Relaxed surfaces of Ni9Pt7 (R-3m)

Miller indices refer to the conventional cell with roughly a = 5.3 Å, c = 25.7 Å. A slab's termination, or an adsorbate's site, needn't be the most stable one. Unless it was free, the lattice is the bulk crystal's, which may come from another functional.

A (0001) slab (Ni9Pt7, net moment 9 μB), relaxed in RPBE with the first 8 atoms held:
16
Lattice="5.3826 0 0 -2.6913 4.6615 0 0 0 20.712" pbc="T T F"
Pt -1.345 2.331 5.909
Pt 1.345 2.331 5.909
Pt 0 4.661 5.909
Ni 0 0 5.965
Ni 1.346 0.777 8.016
Ni 4.037 0.777 8.016
Ni 0 3.108 8.016
Ni 2.691 3.108 8.016
Pt 0 1.559 10.115
Ni 2.691 1.554 10.116
Pt -1.341 3.882 10.115
Pt 1.341 3.882 10.115
Ni 2.691 0.051 12.261
Ni 1.39 2.305 12.261
Ni 3.993 2.305 12.261
Pt 0 0 12.408

A (0001) slab with H added as an adsorbate (HNi9Pt7, net moment 9 μB), relaxed in RPBE with the first 8 atoms held:
17
Lattice="5.3826 0 0 -2.6913 4.6615 0 0 0 20.712" pbc="T T F"
Pt -1.345 2.331 5.909
Pt 1.345 2.331 5.909
Pt 0 4.661 5.909
Ni 0 0 5.965
Ni 1.346 0.777 8.016
Ni 4.037 0.777 8.016
Ni 0 3.108 8.016
Ni 2.691 3.108 8.016
Pt 0.001 1.556 10.123
Ni 2.692 1.553 10.109
Pt -1.342 3.883 10.12
Pt 1.344 3.883 10.123
Ni 2.692 0.038 12.248
Ni 1.38 2.311 12.248
Ni 4.004 2.311 12.248
Pt -2.689 4.66 12.474
H -2.658 4.642 14.043

A (0001) slab with H added as an adsorbate (HNi9Pt7, net moment 8.9 μB), relaxed in RPBE with the first 8 atoms held:
17
Lattice="5.3826 0 0 -2.6913 4.6615 0 0 0 20.712" pbc="T T F"
Pt -1.345 2.331 5.909
Pt 1.345 2.331 5.909
Pt 0 4.661 5.909
Ni 0 0 5.965
Ni 1.346 0.777 8.016
Ni 4.037 0.777 8.016
Ni 0 3.108 8.016
Ni 2.691 3.108 8.016
Pt -0.002 1.559 10.104
Ni 2.69 1.555 10.106
Pt -1.342 3.882 10.136
Pt 1.34 3.884 10.104
Ni 1.38 2.311 12.239
Ni 2.677 0.044 12.275
Ni 3.992 2.321 12.275
Pt -2.673 4.651 12.428
H 4.046 0.772 13.225

A (0001) slab with H added as an adsorbate (HNi9Pt7, net moment 8.9 μB), relaxed in RPBE with the first 8 atoms held:
17
Lattice="5.3826 0 0 -2.6913 4.6615 0 0 0 20.712" pbc="T T F"
Pt -1.345 2.331 5.909
Pt 1.345 2.331 5.909
Pt 0 4.661 5.909
Ni 0 0 5.965
Ni 1.346 0.777 8.016
Ni 4.037 0.777 8.016
Ni 0 3.108 8.016
Ni 2.691 3.108 8.016
Pt 0 1.56 10.1
Ni 2.691 1.558 10.12
Pt -1.342 3.883 10.116
Pt 1.342 3.883 10.116
Ni 2.691 0.071 12.241
Ni 1.374 2.355 12.284
Ni 4.009 2.355 12.284
Pt 0 0.024 12.436
H 0 1.557 13.248

A (0001) slab with OH added as an adsorbate (HNi9OPt7, net moment 9.8 μB), relaxed in RPBE with the first 8 atoms held:
18
Lattice="5.3826 0 0 -2.6913 4.6615 0 0 0 20.712" pbc="T T F"
Pt -1.345 2.331 5.909
Pt 1.345 2.331 5.909
Pt 0 4.661 5.909
Ni 0 0 5.965
Ni 1.346 0.777 8.016
Ni 4.037 0.777 8.016
Ni 0 3.108 8.016
Ni 2.691 3.108 8.016
Pt -0.001 1.564 10.106
Pt -1.338 3.88 10.107
Pt 1.337 3.88 10.106
Ni 2.691 1.554 10.181
Ni 2.69 0.123 12.338
Ni 1.453 2.27 12.337
Ni 3.929 2.27 12.337
Pt -0.001 0.001 12.354
O 0 3.107 13.45
H 0 3.108 14.421
